Relaxed structures from a DFT study of Cl substituting for Si at the coincidence interface of B20 CoSi(001) with bcc Ta(110)

They can include metastable forms and reference structures, such as a clean host or a free molecule. Learned potentials proposed many of the starting structures, and made any amorphous part.

A slab (ClCo72Si71Ta60, net moment 0.3 μB), relaxed in r2SCAN with the first 39 atoms held:
204
Lattice="8.7644 0 0 -4.3822 13.1466 0 0 0 33.8" pbc="T T F"
Ta 6.814 1.23 13.277
Ta -1.591 9.248 13.339
Ta 3.39 11.872 13.288
Ta 4.036 1.223 13.378
Ta 3.067 3.836 13.383
Ta 2.211 6.533 13.435
Ta 4.35 9.303 13.417
Ta 0.177 3.867 13.487
Ta -0.606 6.578 13.462
Ta 0.454 11.748 13.495
Ta -2.513 11.923 13.483
Ta 1.081 1.313 13.595
Ta 1.364 9.167 13.582
Ta 6.048 3.891 13.677
Ta 5.11 6.6 13.748
Si 2.817 10.682 15.446
Co 3.883 13.135 15.395
Si 2.891 2.192 15.513
Si 7.485 2.252 15.464
Co -0.564 8.584 15.537
Si -1.36 10.786 15.483
Co -0.665 13.049 15.486
Co -0.596 4.449 15.643
Co 3.928 4.419 15.566
Co 3.657 8.494 15.574
Si -1.608 6.481 15.715
Si 2.978 6.429 15.796
Si -2.849 8.643 15.81
Si 1.626 13.064 15.751
Co 5.139 2.089 16.113
Si 1.641 4.307 16.11
Co 5.041 10.828 16.141
Si -2.804 13.02 16.169
Si 1.542 8.58 16.307
Co 0.722 10.879 16.324
Co 0.769 2.182 16.38
Si 5.997 4.259 16.387
Co 0.708 6.452 16.391
Co 5.092 6.525 16.558
Ta -0.846 2.618 6.53
Ta 2.088 2.629 6.533
Ta 5 2.623 6.531
Ta 1.207 5.245 6.548
Ta 0.322 7.849 6.54
Ta -2.589 7.856 6.545
Ta 3.244 7.857 6.549
Ta -3.473 10.48 6.513
Ta -0.552 10.478 6.516
Ta 2.38 10.5 6.518
Ta -4.352 13.118 6.504
Ta -1.419 13.131 6.51
Ta 1.497 13.141 6.5
Ta -1.716 5.246 6.554
Ta 4.13 5.24 6.558
Ta 1.063 1.302 8.744
Ta 6.898 1.306 8.749
Ta -2.45 11.814 8.743
Ta 0.468 11.802 8.738
Ta 3.978 1.299 8.764
Ta 0.182 3.928 8.794
Ta 3.11 3.935 8.812
Ta 6.023 3.94 8.811
Ta -0.698 6.549 8.825
Ta 2.227 6.555 8.811
Ta 5.152 6.55 8.82
Ta -1.571 9.176 8.78
Ta 1.354 9.173 8.77
Ta 4.276 9.166 8.78
Ta 3.396 11.804 8.752
Ta 1.461 13.112 11.041
Ta 0.066 0.011 11.067
Ta -0.854 2.618 11.086
Ta 2.064 2.586 11.112
Ta 5.007 2.639 11.148
Ta 1.203 5.245 11.127
Ta 3.254 7.87 11.148
Ta -3.452 10.501 11.089
Ta -0.535 10.509 11.072
Ta 2.36 10.469 11.108
Ta -1.434 13.107 11.076
Ta -1.719 5.216 11.205
Ta 4.151 5.276 11.195
Ta 6.152 7.824 11.152
Ta 0.334 7.882 11.151
Co 7.272 1.154 17.547
Co 2.925 1.188 17.607
Co -1.519 9.894 17.591
Co 2.904 9.938 17.632
Si 3.778 12.17 17.578
Si -0.595 3.413 17.744
Si 3.826 3.376 17.694
Si -0.619 7.78 17.744
Si -0.61 12.159 17.661
Co 2.9 5.478 17.78
Co -1.491 5.571 17.795
Si 3.767 7.794 17.814
Si 5.159 1.19 18.397
Si 5.133 9.98 18.428
Si 0.765 1.193 18.46
Si 0.744 9.974 18.482
Co -2.761 12.105 18.496
Co 1.663 12.1 18.534
Co 1.665 3.324 18.596
Co 6.014 3.325 18.583
Si 0.757 5.583 18.554
Si 5.143 5.58 18.622
Co 1.617 7.734 18.611
Co 6.026 7.737 18.662
Co -0.543 13.031 19.793
Co 3.819 13.033 19.776
Si 2.971 2.008 19.887
Si 7.34 2.009 19.872
Co 3.825 4.237 19.882
Co -0.543 4.252 19.886
Si 2.94 6.409 19.948
Co -0.569 8.679 19.86
Co 3.836 8.68 19.879
Si -1.444 10.804 19.856
Si 2.96 10.807 19.878
Si -1.421 6.422 19.964
Co 0.713 2.06 20.746
Si 1.593 4.203 20.743
Si 5.975 4.197 20.741
Si -2.806 8.623 20.749
Si 1.575 8.613 20.727
Co 0.706 10.853 20.737
Co 5.095 10.861 20.745
Si -2.792 12.983 20.669
Si 1.589 12.989 20.679
Co 5.101 2.063 20.753
Co 0.716 6.462 20.802
Co 5.078 6.465 20.807
Co 2.905 1.146 22.03
Co 7.294 1.15 22.029
Co -1.477 9.946 22.034
Co 2.901 9.934 22.033
Si -0.599 3.384 22.102
Si 3.779 3.384 22.111
Co -1.488 5.534 22.063
Co 2.901 5.53 22.078
Si -0.611 7.792 22.107
Si 3.769 7.787 22.119
Si -0.605 12.168 22.069
Si 3.78 12.172 22.073
Si 0.773 1.209 22.899
Si 5.153 1.197 22.889
Si 0.763 5.596 22.931
Si 5.143 5.586 22.932
Si 0.76 9.984 22.896
Si 5.146 9.985 22.899
Co -2.745 12.121 22.946
Co 1.635 12.115 22.944
Co 6.015 3.34 22.968
Co 1.638 3.354 22.991
Co 6.012 7.74 22.972
Co 1.636 7.751 22.969
Co -0.55 4.272 24.232
Co -0.555 8.672 24.234
Co 3.831 8.674 24.242
Co -0.547 13.042 24.225
Co 3.848 13.045 24.229
Si 2.95 2.036 24.305
Si 7.34 2.03 24.304
Co 3.827 4.282 24.261
Si -1.44 6.412 24.316
Si 2.919 6.417 24.349
Si -1.439 10.806 24.303
Si 2.947 10.809 24.3
Co 5.09 2.04 25.118
Co 0.715 2.076 25.15
Si 5.958 4.205 25.119
Co 5.06 6.439 25.14
Co 0.698 6.457 25.121
Si -2.797 8.596 25.121
Si 1.568 8.598 25.116
Co 0.697 10.826 25.128
Co 5.084 10.828 25.126
Si -2.797 12.977 25.115
Si 1.584 12.972 25.108
Si 1.533 4.273 25.173
Co 2.934 1.132 26.408
Co 7.327 1.118 26.399
Co -1.478 5.471 26.383
Co -1.429 9.889 26.414
Co 2.934 9.894 26.405
Co 2.966 5.498 26.477
Si 3.838 3.329 26.616
Si -0.586 3.352 26.625
Si -0.587 7.716 26.596
Si 3.841 7.792 26.608
Si -0.559 12.134 26.68
Si 3.825 12.127 26.675
Co 5.999 3.284 27.247
Co 1.648 7.658 27.249
Co -2.752 12.076 27.241
Co 1.631 12.071 27.233
Si 0.788 1.128 27.301
Si 5.184 1.119 27.294
Co 1.637 3.319 27.317
Si 5.207 5.495 27.314
Co 5.999 7.688 27.255
Si 0.803 9.901 27.295
Si 5.192 9.91 27.295
Cl 1.768 5.428 28.42
